Relaxed crystal structures

SbSiTe4 (P63/mmc), relaxed in r2SCAN+rVV10:
{"group": "P6_3/mmc", "cell": {"a": 3.828, "c": 28.106}, "sites": [["Sb", "2c", "1/3", "2/3", 0.25], ["Si", "2a", 0, 0, 0], ["Te", "4e", 0, 0, 0.1763], ["Te", "4f", "1/3", "2/3", 0.057]]}

SbSiTe4 (C2/m), relaxed in r2SCAN+rVV10:
{"group": "C2/m", "cell": {"a": 13.233, "b": 8.649, "c": 6.992, "beta": 82.75}, "sites": [["Sb", "4g", 0, 0.2575, 0], ["Si", "4i", 0.2798, 0, 0.1948], ["Te", "8j", 0.347, 0.2389, 0.3499], ["Te", "4i", 0.0883, 0, 0.2437], ["Te", "4i", 0.3647, 0, 0.8488]]}

SbSiTe4 (P-1), relaxed in r2SCAN+rVV10:
{"group": "P-1", "cell": {"a": 8.097, "b": 8.836, "c": 7.073, "alpha": 91.3, "beta": 85.23, "gamma": 54.49}, "sites": [["Sb", "2i", 0.0244, 0.241, 0.0227], ["Si", "2i", 0.5663, 0.7244, 0.1949], ["Te", "2i", 0.6872, 0.8906, 0.3789], ["Te", "2i", 0.7114, 0.4137, 0.3326], ["Te", "2i", 0.1841, 0.9066, 0.2429], ["Te", "2i", 0.7244, 0.6458, 0.8525]]}

SbSiTe4 (P-3), relaxed in r2SCAN+rVV10:
{"group": "P-3", "cell": {"a": 7.366, "c": 25.919}, "sites": [["Si", "2c", 0, 0, 0.0444], ["Sb", "2d", "1/3", "2/3", 0.0001], ["Te", "6g", 0.3285, -0.0003, 0.0738], ["Si", "2d", "2/3", "1/3", 0.2269], ["Si", "2d", "2/3", "1/3", 0.3153], ["Sb", "2c", 0, 0, 0.2728], ["Sb", "2d", "1/3", "2/3", 0.2736], ["Te", "6g", -0.0079, 0.3341, 0.3466], ["Te", "6g", 0.3358, 0.3319, 0.1986], ["Te", "6g", 0.3569, 0.105, 0.5261]]}

SbSiTe4 (P-3), relaxed in r2SCAN+rVV10:
{"group": "P-3", "cell": {"a": 7.16, "c": 52.525}, "sites": [["Te", "6g", 0.3328, -0.0006, 0.0186], ["Te", "2c", 0, 0, 0.0571], ["Te", "2d", "1/3", "2/3", 0.0572], ["Te", "2d", "2/3", "1/3", 0.0578], ["Te", "6g", 0.334, 0.3334, 0.1172], ["Si", "2d", "2/3", "1/3", 0.1333], ["Si", "2d", "2/3", "1/3", 0.1773], ["Sb", "2c", 0, 0, 0.1547], ["Sb", "2d", "1/3", "2/3", 0.1548], ["Te", "6g", 0.0002, 0.3331, 0.1926], ["Te", "6g", 0.6671, 0.0006, 0.2554], ["Si", "2c", 0, 0, 0.271], ["Si", "2c", 0, 0, 0.3149], ["Sb", "2d", "1/3", "2/3", 0.2928], ["Sb", "2d", "2/3", "1/3", 0.293], ["Te", "6g", 0.3329, -0.0005, 0.3304], ["Te", "6g", 1.0004, 0.6671, 0.3935], ["Si", "2d", "1/3", "2/3", 0.409], ["Si", "2d", "1/3", "2/3", 0.4529], ["Sb", "2c", 0, 0, 0.431], ["Sb", "2d", "2/3", "1/3", 0.4309], ["Te", "6g", 0.6663, 0.6662, 0.4684]]}

Sb2Si2Te15 (P-31m), no spin, relaxed in r2SCAN+rVV10:
{"group": "P-31m", "cell": {"a": 7.245, "c": 13.833}, "sites": [["Sb", "2c", "1/3", "2/3", 0], ["Si", "2e", 0, 0, 0.0833], ["Te", "1b", 0, 0, 0.5], ["Te", "2d", "1/3", "2/3", 0.5], ["Te", "6k", 0.3313, 0, 0.141], ["Te", "6k", 0.333, 0, 0.6318]]}

SbSiTe4 (P-3), relaxed in r2SCAN+rVV10:
{"group": "P-3", "cell": {"a": 7.178, "c": 56.708}, "sites": [["Si", "1a", 0, 0, 0], ["Te", "2d", "1/3", "2/3", 0.0003], ["Te", "6g", 0.2981, -0.001, 0.03], ["Te", "6g", 0.3366, 0.3373, 0.0872], ["Si", "2d", "2/3", "1/3", 0.1018], ["Si", "2d", "2/3", "1/3", 0.1424], ["Sb", "2c", 0, 0, 0.1217], ["Sb", "2d", "1/3", "2/3", 0.1219], ["Te", "6g", 0.9986, 0.3309, 0.1566], ["Te", "6g", 0.0003, 0.6661, 0.2148], ["Si", "2d", "1/3", "2/3", 0.2291], ["Si", "2d", "1/3", "2/3", 0.2697], ["Sb", "2c", 0, 0, 0.2494], ["Sb", "2d", "2/3", "1/3", 0.2495], ["Te", "6g", 0.6664, 0.6672, 0.284], ["Te", "6g", 0.6669, -0.0003, 0.3421], ["Si", "2c", 0, 0, 0.3563], ["Si", "2c", 0, 0, 0.397], ["Sb", "2d", "1/3", "2/3", 0.377], ["Sb", "2d", "2/3", "1/3", 0.3769], ["Te", "6g", 0.3327, 0.0001, 0.4115], ["Te", "6g", 0.3325, 0, 0.5325], ["Te", "2d", "1/3", "2/3", 0.5], ["Sb", "1b", 0, 0, 0.5]]}

SbSiTe4 (P3), relaxed in r2SCAN+rVV10:
{"group": "P3", "cell": {"a": 7.179, "c": 56.662}, "sites": [["Si", "1a", 0, 0, 0], ["Te", "1b", "1/3", "2/3", 0], ["Te", "1c", "2/3", "1/3", 0], ["Te", "3d", 0.2995, 0, 0.0301], ["Te", "3d", 0.7018, 0, 0.9699], ["Sb", "1a", 0, 0, 0.1167], ["Te", "1b", "1/3", "2/3", 0.1169], ["Te", "1c", "2/3", "1/3", 0.1166], ["Te", "3d", 0.6635, -0.0002, 0.0842], ["Te", "3d", 0.3315, 0.0006, 0.1493], ["Si", "1c", "2/3", "1/3", 0.2199], ["Si", "1c", "2/3", "1/3", 0.2606], ["Sb", "1a", 0, 0, 0.2399], ["Sb", "1b", "1/3", "2/3", 0.2399], ["Te", "3d", 0.3337, 0.3329, 0.2053], ["Te", "3d", 0.9998, 0.3338, 0.2748], ["Si", "1b", "1/3", "2/3", 0.3472], ["Si", "1b", "1/3", "2/3", 0.3879], ["Sb", "1a", 0, 0, 0.3674], ["Sb", "1c", "2/3", "1/3", 0.3675], ["Te", "3d", 0.0004, 0.6663, 0.3328], ["Te", "3d", 0.6663, 0.6671, 0.4021], ["Si", "1a", 0, 0, 0.4747], ["Si", "1a", 0, 0, 0.5154], ["Sb", "1b", "1/3", "2/3", 0.4951], ["Sb", "1c", "2/3", "1/3", 0.4949], ["Te", "3d", 0.6671, -0.0004, 0.4604], ["Te", "3d", 0.3329, 0.0004, 0.5297], ["Si", "1c", "2/3", "1/3", 0.6022], ["Si", "1c", "2/3", "1/3", 0.6429], ["Sb", "1a", 0, 0, 0.6227], ["Sb", "1b", "1/3", "2/3", 0.6226], ["Te", "3d", 0.3337, 0.3329, 0.588], ["Te", "3d", 0.9996, 0.3337, 0.6572], ["Si", "1b", "1/3", "2/3", 0.7298], ["Si", "1b", "1/3", "2/3", 0.7705], ["Sb", "1a", 0, 0, 0.7502], ["Sb", "1c", "2/3", "1/3", 0.7503], ["Te", "3d", 0.0003, 0.6663, 0.7156], ["Te", "3d", 0.6662, 0.667, 0.7848], ["Si", "1a", 0, 0, 0.8574], ["Si", "1a", 0, 0, 0.8981], ["Sb", "1b", "1/3", "2/3", 0.8778], ["Sb", "1c", "2/3", "1/3", 0.8778], ["Te", "3d", 0.6674, -0.0003, 0.843], ["Te", "3d", 0.3338, 0.0001, 0.9124]]}

SbSiTe4 (P-1), relaxed in r2SCAN+rVV10:
{"group": "P-1", "cell": {"a": 7.221, "b": 7.228, "c": 36.202, "alpha": 90.28, "beta": 86.94, "gamma": 120.32}, "sites": [["Te", "2i", 0.2013, 0.5084, -0.0216], ["Te", "2i", 0.2003, 0.0448, 0.0509], ["Te", "2i", 0.2212, 0.4247, 0.0563], ["Te", "2i", 0.7402, 0.7889, 0.057], ["Si", "2i", 0.1197, 0.0555, 0.1687], ["Si", "2i", 0.0969, 0.0451, 0.2325], ["Sb", "2i", 0.4409, 0.7162, 0.2005], ["Sb", "2i", 0.7753, 0.3859, 0.2014], ["Te", "2i", 0.7978, 0.0652, 0.147], ["Te", "2i", 0.1248, 0.7259, 0.1466], ["Te", "2i", 0.462, 0.3906, 0.1468], ["Te", "2i", 0.4193, 0.0398, 0.255], ["Te", "2i", 0.0916, 0.3744, 0.2548], ["Te", "2i", 0.7553, 0.7112, 0.2551], ["Si", "2i", 0.3805, 0.6886, 0.3684], ["Si", "2i", 0.3584, 0.6788, 0.4322], ["Sb", "2i", 0.0361, 0.017, 0.4004], ["Sb", "2i", 0.7029, 0.3504, 0.4002], ["Te", "2i", 0.7213, 0.025, 0.3463], ["Te", "2i", 0.0566, 0.6922, 0.3462], ["Te", "2i", 0.3882, 0.3606, 0.3462], ["Te", "2i", 0.3506, 0.0066, 0.4544], ["Te", "2i", 0.0176, 0.3425, 0.4543], ["Te", "2i", 0.6821, 0.675, 0.4544]]}

SbSiTe4 (P-1), relaxed in r2SCAN+rVV10:
{"group": "P-1", "cell": {"a": 7.245, "b": 7.196, "c": 53.081, "alpha": 87.4, "beta": 88.37, "gamma": 119.92}, "sites": [["Te", "2i", 0.2566, 0.123, 0.0135], ["Te", "2i", 0.7456, 0.2753, 0.0241], ["Te", "2i", 0.1994, 0.4559, 0.0311], ["Te", "2i", 0.6893, 0.6676, 0.052], ["Te", "2i", 0.1418, 0.8597, 0.0579], ["Te", "2i", 0.6422, 0.0075, 0.0687], ["Si", "2i", 0.846, 0.5515, 0.1386], ["Si", "2i", 0.8229, 0.5266, 0.1821], ["Sb", "2i", 0.1684, 0.207, 0.1606], ["Sb", "2i", 0.5027, 0.8753, 0.1594], ["Te", "2i", 0.5161, 0.2359, 0.1234], ["Te", "2i", 0.1789, 0.5584, 0.122], ["Te", "2i", 0.8594, 0.8968, 0.1241], ["Te", "2i", 0.8092, 0.1818, 0.1971], ["Te", "2i", 0.1483, 0.8502, 0.1969], ["Te", "2i", 0.4874, 0.5237, 0.197], ["Si", "2i", 0.1097, 0.1377, 0.2743], ["Si", "2i", 0.088, 0.1119, 0.3179], ["Sb", "2i", 0.4323, 0.7917, 0.296], ["Sb", "2i", 0.7655, 0.4583, 0.2961], ["Te", "2i", 0.4482, 0.1474, 0.2592], ["Te", "2i", 0.1164, 0.479, 0.2592], ["Te", "2i", 0.7858, 0.8149, 0.2593], ["Te", "2i", 0.7493, 0.1021, 0.333], ["Te", "2i", 0.0811, 0.7703, 0.3329], ["Te", "2i", 0.4121, 0.4346, 0.3329], ["Si", "2i", 0.377, 0.7211, 0.4103], ["Si", "2i", 0.3555, 0.6953, 0.4538], ["Sb", "2i", 0.0329, 0.0415, 0.4321], ["Sb", "2i", 0.6996, 0.3748, 0.432], ["Te", "2i", 0.3842, 0.0627, 0.3952], ["Te", "2i", 0.053, 0.3985, 0.3952], ["Te", "2i", 0.7155, 0.7304, 0.3952], ["Te", "2i", 0.6795, 0.0178, 0.4689], ["Te", "2i", 0.017, 0.6859, 0.4689], ["Te", "2i", 0.3483, 0.3536, 0.4688]]}

SbSiTe4 (P-1), no spin, relaxed in r2SCAN+rVV10:
{"group": "P-1", "cell": {"a": 7.24, "b": 7.164, "c": 27.293, "alpha": 87.88, "beta": 85.05, "gamma": 119.93}, "sites": [["Te", "2i", 0.6899, 0.9459, 0.0511], ["Te", "2i", 0.731, 0.5947, 0.0233], ["Te", "2i", 0.1733, 0.7861, 0.0348], ["Si", "2i", 0.7826, 0.4276, 0.2763], ["Si", "2i", 0.8282, 0.461, 0.1912], ["Sb", "2i", 0.1396, 0.1122, 0.2345], ["Sb", "2i", 0.4742, 0.781, 0.2322], ["Te", "2i", 0.1712, 0.4734, 0.1588], ["Te", "2i", 0.848, 0.8106, 0.1633], ["Te", "2i", 0.5073, 0.1471, 0.1613], ["Te", "2i", 0.4391, 0.4201, 0.306], ["Te", "2i", 0.7628, 0.0794, 0.3059], ["Te", "2i", 0.0999, 0.7486, 0.3056], ["Si", "2i", 0.0223, 0.0176, 0.4575], ["Sb", "2i", 0.3336, 0.6668, 0.4998], ["Te", "2i", 0.369, 0.0308, 0.4277], ["Te", "2i", 0.0369, 0.363, 0.4278], ["Te", "2i", 0.7059, 0.6976, 0.4278]]}

SbSiTe4 (P-1), relaxed in r2SCAN+rVV10:
{"group": "P-1", "cell": {"a": 7.068, "b": 7.241, "c": 23.495, "alpha": 90.24, "beta": 91.75, "gamma": 90}, "sites": [["Sb", "2i", 0.004, 0.251, 0.0441], ["Sb", "2i", 0.0133, 0.2555, 0.2194], ["Sb", "2i", 0.0244, 0.7659, 0.3128], ["Si", "2i", 0.0437, 0.6876, 0.6275], ["Si", "2i", 0.1549, 0.2476, 0.8674], ["Si", "2i", 0.1714, 0.754, 0.134], ["Te", "2i", 0.0676, 0.1945, 0.4704], ["Te", "2i", 0.2394, 0.9128, 0.6872], ["Te", "2i", 0.254, 0.3925, 0.3218], ["Te", "2i", 0.247, 0.4135, 0.6094], ["Te", "2i", 0.2583, 0.4053, 0.7784], ["Te", "2i", 0.2681, 0.9164, 0.8695], ["Te", "2i", 0.2717, 0.4174, 0.9559], ["Te", "2i", 0.2769, 0.9143, 0.045], ["Te", "2i", 0.2848, 0.4226, 0.135], ["Te", "2i", 0.2872, 0.6625, 0.4889], ["Te", "2i", 0.2927, 0.9269, 0.2212], ["Te", "2i", 0.3083, 0.9273, 0.4037]]}
